Relaxed structures: P4/nmm SnO(001) on Imma Zn2SnO4(001) [spinel (100)]

5 cells of SnO(001) on 2 of Zn2SnO4(001), with [2-10] along [110]; the film is strained by +3.9% and −0.3% in the plane and −0.4% along its normal. The learned potential PET-MAD placed the film on the substrate, for up to three pairs of terminations. DFT then relaxed up to 6 Å on each side of the interface, with the rest of the substrate held and the rest of the film rigid, and the same atoms of each slab alone.

The strained slab of P4/nmm SnO(001) alone (50 O and 50 Sn atoms), relaxed in r2SCAN+rVV10:
100
Lattice="5.9844 6.236 0 -5.9844 6.236 0 0 0 35.84" pbc="T T F"
Sn -1.786 2.141 7.204
Sn 3.002 4.635 7.204
Sn -0.588 5.883 7.204
Sn -4.179 7.13 7.204
Sn 0.608 9.624 7.204
O 2.404 2.764 8.31
O -1.187 4.011 8.31
O -4.778 5.259 8.31
O 3.601 6.506 8.31
O 0.01 7.753 8.31
O 0.01 1.517 8.368
O 1.207 5.258 8.368
O -2.384 6.506 8.368
O 2.404 9 8.368
O -1.187 10.247 8.368
Sn 0.608 3.388 9.471
Sn -2.982 4.635 9.471
Sn 5.396 5.882 9.471
Sn 1.806 7.13 9.471
Sn -1.785 8.377 9.471
Sn -1.781 2.135 12.036
Sn 3.006 4.629 12.036
Sn -0.584 5.876 12.036
Sn -4.175 7.123 12.036
Sn 0.613 9.618 12.036
O 2.408 2.756 13.141
O -1.183 4.003 13.141
O -4.773 5.251 13.141
O 3.605 6.498 13.141
O 0.014 7.745 13.141
O 0.014 1.511 13.196
O 1.211 5.252 13.196
O -2.38 6.499 13.196
O 2.408 8.994 13.196
O -1.183 10.241 13.196
Sn 0.613 3.381 14.299
Sn -2.978 4.628 14.299
Sn 5.4 5.876 14.299
Sn 1.81 7.123 14.299
Sn -1.781 8.37 14.299
Sn -1.781 2.135 16.788
Sn 3.006 4.629 16.788
Sn -0.584 5.876 16.788
Sn -4.175 7.123 16.788
Sn 0.613 9.618 16.788
O 0.014 1.511 17.948
O 2.408 2.756 17.893
O -1.183 4.003 17.893
O -4.773 5.251 17.893
O 1.211 5.252 17.948
O -2.38 6.499 17.948
O 3.605 6.498 17.893
O 0.014 7.745 17.893
O 2.408 8.994 17.948
O -1.183 10.241 17.948
Sn 0.613 3.381 19.051
Sn -2.978 4.628 19.051
Sn 5.4 5.876 19.051
Sn 1.81 7.123 19.051
Sn -1.781 8.37 19.051
Sn -1.781 2.135 21.54
Sn 3.006 4.629 21.54
Sn -0.584 5.876 21.54
Sn -4.175 7.123 21.54
Sn 0.613 9.618 21.54
O 2.408 2.756 22.645
O -1.183 4.003 22.645
O -4.773 5.251 22.645
O 3.605 6.498 22.645
O 0.014 7.745 22.645
O 0.014 1.511 22.699
O 1.211 5.252 22.699
O -2.38 6.499 22.699
O 2.408 8.994 22.699
O -1.183 10.241 22.699
Sn 0.613 3.381 23.803
Sn -2.978 4.628 23.803
Sn 5.4 5.876 23.803
Sn 1.81 7.123 23.803
Sn -1.781 8.37 23.803
Sn -1.785 2.144 26.438
Sn 3.002 4.639 26.438
Sn -0.588 5.886 26.438
Sn -4.179 7.133 26.438
Sn 0.608 9.627 26.438
O 2.402 2.767 27.542
O -1.189 4.014 27.542
O -4.779 5.261 27.542
O 3.599 6.508 27.542
O 0.008 7.755 27.542
O 0.009 1.519 27.603
O 1.206 5.261 27.603
O -2.385 6.508 27.603
O 2.402 9.003 27.603
O -1.188 10.25 27.603
Sn 0.608 3.391 28.709
Sn -2.982 4.638 28.709
Sn 5.396 5.885 28.709
Sn 1.805 7.133 28.709
Sn -1.786 8.38 28.709

The interface (146 O, 74 Sn and 48 Zn atoms), relaxed in r2SCAN+rVV10:
268
Lattice="5.9844 6.236 0 -5.9844 6.236 0 0 0 64" pbc="T T F"
Zn -3.006 4.676 7.702
Zn 2.978 4.676 7.702
O -0.004 0.123 7.951
O -0.002 2.992 7.952
O -0.004 6.359 7.951
O -0.002 9.228 7.952
Zn -1.316 1.558 8.087
Zn 1.309 1.557 8.093
O -2.995 6.438 8.14
O 2.989 6.438 8.14
Zn -1.316 7.794 8.087
Zn 1.309 7.793 8.093
O -2.995 9.149 8.139
O 2.989 9.149 8.139
Zn -0.003 4.676 8.817
Zn -0.003 10.912 8.817
O -4.354 4.675 10.176
O -1.631 4.677 10.179
O 1.63 4.675 10.176
O 4.353 4.677 10.179
Sn -2.992 9.334 10.249
Sn 2.992 9.334 10.249
Sn -2.993 6.254 10.251
Sn 2.992 6.254 10.251
O -4.377 7.794 10.252
O -1.608 7.794 10.253
O 1.607 7.794 10.252
O 4.376 7.794 10.253
Zn 0.001 1.558 11.451
Zn 0.001 7.794 11.451
O -2.993 3.232 12.283
O 2.992 3.232 12.283
O -2.993 6.123 12.283
O 2.992 6.123 12.283
Zn -4.488 4.677 12.377
Zn -1.496 4.677 12.377
Zn 1.496 4.677 12.377
Zn 4.488 4.677 12.377
O 0 3.224 12.504
O 0 6.13 12.504
O 0 9.46 12.504
O 0 12.366 12.504
Zn -2.992 7.795 13.32
Zn 2.992 7.795 13.32
Sn 0 0 14.542
O -1.399 1.559 14.548
O 1.399 1.559 14.548
Sn 0 3.118 14.542
O -1.399 4.677 14.536
O 1.399 4.677 14.536
Sn 0 6.236 14.542
O -1.399 7.795 14.548
O 1.399 7.795 14.548
Sn 0 9.354 14.542
O -1.399 10.913 14.536
O 1.399 10.913 14.536
Zn -2.992 4.677 15.764
Zn 2.992 4.677 15.764
O 0 0.106 16.58
O 0 3.013 16.58
O 0 6.341 16.58
O 0 9.248 16.58
Zn -1.496 1.559 16.707
Zn 1.496 1.559 16.707
Zn -1.496 7.795 16.707
Zn 1.496 7.795 16.707
O -2.992 6.341 16.834
O 2.992 6.341 16.834
O -2.992 9.248 16.834
O 2.992 9.248 16.834
Zn 0 4.677 17.65
Zn 0 10.913 17.65
Sn -2.992 3.118 18.872
Sn 2.992 3.118 18.872
O -4.391 4.677 18.878
O -1.593 4.677 18.878
O 1.593 4.677 18.878
O 4.391 4.677 18.878
Sn -2.992 6.236 18.872
Sn 2.992 6.236 18.872
O -4.391 7.795 18.866
O -1.593 7.795 18.866
O 1.593 7.795 18.866
O 4.391 7.795 18.866
Zn 0 1.559 20.094
Zn 0 7.795 20.094
O -2.992 3.224 20.91
O 2.992 3.224 20.91
O -2.992 6.13 20.91
O 2.992 6.13 20.91
Zn -4.488 4.677 21.037
Zn -1.496 4.677 21.037
Zn 1.496 4.677 21.037
Zn 4.488 4.677 21.037
O 0 3.224 21.164
O 0 6.13 21.164
O 0 9.46 21.164
O 0 12.366 21.164
Zn -2.992 7.795 21.98
Zn 2.992 7.795 21.98
Sn 0 0 23.202
O -1.399 1.559 23.207
O 1.399 1.559 23.207
Sn 0 3.118 23.202
O -1.399 4.677 23.196
O 1.399 4.677 23.196
Sn 0 6.236 23.202
O -1.399 7.795 23.207
O 1.399 7.795 23.207
Sn 0 9.354 23.202
O -1.399 10.913 23.196
O 1.399 10.913 23.196
Zn -2.992 4.677 24.424
Zn 2.992 4.677 24.424
O 0 0.106 25.24
O 0 3.013 25.24
O 0 6.341 25.24
O 0 9.248 25.24
Zn -1.496 1.559 25.367
Zn 1.496 1.559 25.367
Zn -1.496 7.795 25.367
Zn 1.496 7.795 25.367
O -2.992 6.341 25.494
O 2.992 6.341 25.494
O -2.992 9.248 25.494
O 2.992 9.248 25.494
Zn 0 4.677 26.31
Zn 0 10.913 26.31
Sn -2.984 3.127 27.53
Sn 2.983 3.112 27.527
O -4.379 4.686 27.526
O -1.589 4.681 27.548
O 1.593 4.671 27.548
O 4.374 4.675 27.527
Sn -2.985 6.234 27.529
Sn 2.984 6.235 27.525
O -4.388 7.789 27.506
O -1.605 7.789 27.494
O 1.61 7.797 27.494
O 4.382 7.799 27.511
Zn -0.002 1.589 28.706
Zn 0.004 7.744 28.657
O -2.992 3.244 29.573
O 2.985 3.179 29.569
O -2.99 6.143 29.58
O 2.986 6.148 29.563
O 0.015 9.463 29.613
Zn 1.522 4.643 29.737
Zn -4.475 4.717 29.673
Zn 4.45 4.682 29.652
O -0.007 12.382 29.736
O -0.013 3.204 29.825
Zn -1.507 4.682 29.759
O 0.013 6.125 29.766
Zn 3.017 7.818 30.648
Zn -3.028 7.775 30.712
Sn -0.018 9.33 31.591
Sn 5.897 6.227 31.744
O -1.384 10.84 31.747
Sn 0.079 6.239 31.783
O 1.384 7.86 31.823
O 1.33 1.495 31.949
O -1.397 1.56 31.909
Sn 0.007 3.109 31.857
O 1.381 4.655 31.867
O -1.32 7.781 31.871
O 1.257 10.908 31.891
O -1.295 4.721 31.952
Sn -3.582 4.32 34.579
Sn -2.504 8.064 34.646
Sn 4.775 5.601 34.721
Sn 1.064 6.767 34.751
Sn -0.052 3.061 34.882
O 1.709 8.607 35.746
O -3.048 6.181 35.797
O 2.919 6.186 35.77
O -1.831 9.997 35.768
O 0.571 11.166 35.844
O -0.649 1.196 35.885
O -1.825 3.656 35.929
O 0.528 4.935 35.888
O -0.69 7.439 35.891
O 1.717 2.47 35.95
Sn -0.045 9.316 36.923
Sn 2.388 4.33 36.974
Sn -1.304 5.598 37.002
Sn -4.812 6.742 36.992
Sn 3.475 8.048 36.958
Sn -0.061 3.068 39.442
Sn -3.651 4.316 39.442
Sn 4.727 5.563 39.442
Sn 1.136 6.81 39.442
Sn -2.454 8.057 39.442
O -0.659 1.196 40.547
O 0.538 4.937 40.547
O -3.053 6.184 40.547
O 1.735 8.679 40.547
O -1.856 9.926 40.547
O 1.735 2.444 40.602
O -1.856 3.692 40.602
O 2.932 6.186 40.602
O -0.659 7.433 40.602
O 0.538 11.175 40.602
Sn 2.333 4.315 41.705
Sn -1.257 5.562 41.705
Sn -4.848 6.809 41.705
Sn 3.53 8.057 41.705
Sn -0.061 9.304 41.705
Sn -0.061 3.068 44.194
Sn -3.651 4.316 44.194
Sn 4.727 5.563 44.194
Sn 1.136 6.81 44.194
Sn -2.454 8.057 44.194
O -0.659 1.196 45.299
O 0.538 4.937 45.299
O -3.053 6.184 45.299
O 1.735 8.679 45.299
O -1.856 9.926 45.299
O 1.735 2.444 45.354
O -1.856 3.692 45.354
O 2.932 6.186 45.354
O -0.659 7.433 45.354
O 0.538 11.175 45.354
Sn 2.333 4.315 46.457
Sn -1.257 5.562 46.457
Sn -4.848 6.809 46.457
Sn 3.53 8.057 46.457
Sn -0.061 9.304 46.457
Sn -0.061 3.068 48.946
Sn -3.651 4.316 48.946
Sn 4.727 5.563 48.946
Sn 1.136 6.81 48.946
Sn -2.454 8.057 48.946
O -0.659 1.196 50.051
O 1.735 2.444 50.105
O -1.856 3.692 50.105
O 0.538 4.937 50.051
O -3.053 6.184 50.051
O 2.932 6.186 50.105
O -0.659 7.433 50.105
O 1.735 8.679 50.051
O -1.856 9.926 50.051
O 0.538 11.175 50.105
Sn 2.333 4.315 51.209
Sn -1.257 5.562 51.209
Sn -4.848 6.809 51.209
Sn 3.53 8.057 51.209
Sn -0.061 9.304 51.209
Sn -0.065 3.078 53.844
Sn -3.655 4.325 53.844
Sn 4.723 5.573 53.844
Sn 1.132 6.82 53.844
Sn -2.459 8.067 53.844
O -0.665 1.206 54.948
O 0.532 4.948 54.948
O -3.059 6.195 54.948
O 1.729 8.689 54.948
O -1.862 9.937 54.948
O 1.729 2.453 55.009
O -1.862 3.7 55.009
O 2.926 6.195 55.009
O -0.665 7.442 55.009
O 0.532 11.184 55.009
Sn 2.328 4.325 56.116
Sn -1.262 5.572 56.116
Sn -4.853 6.819 56.116
Sn 3.525 8.066 56.116
Sn -0.065 9.314 56.116
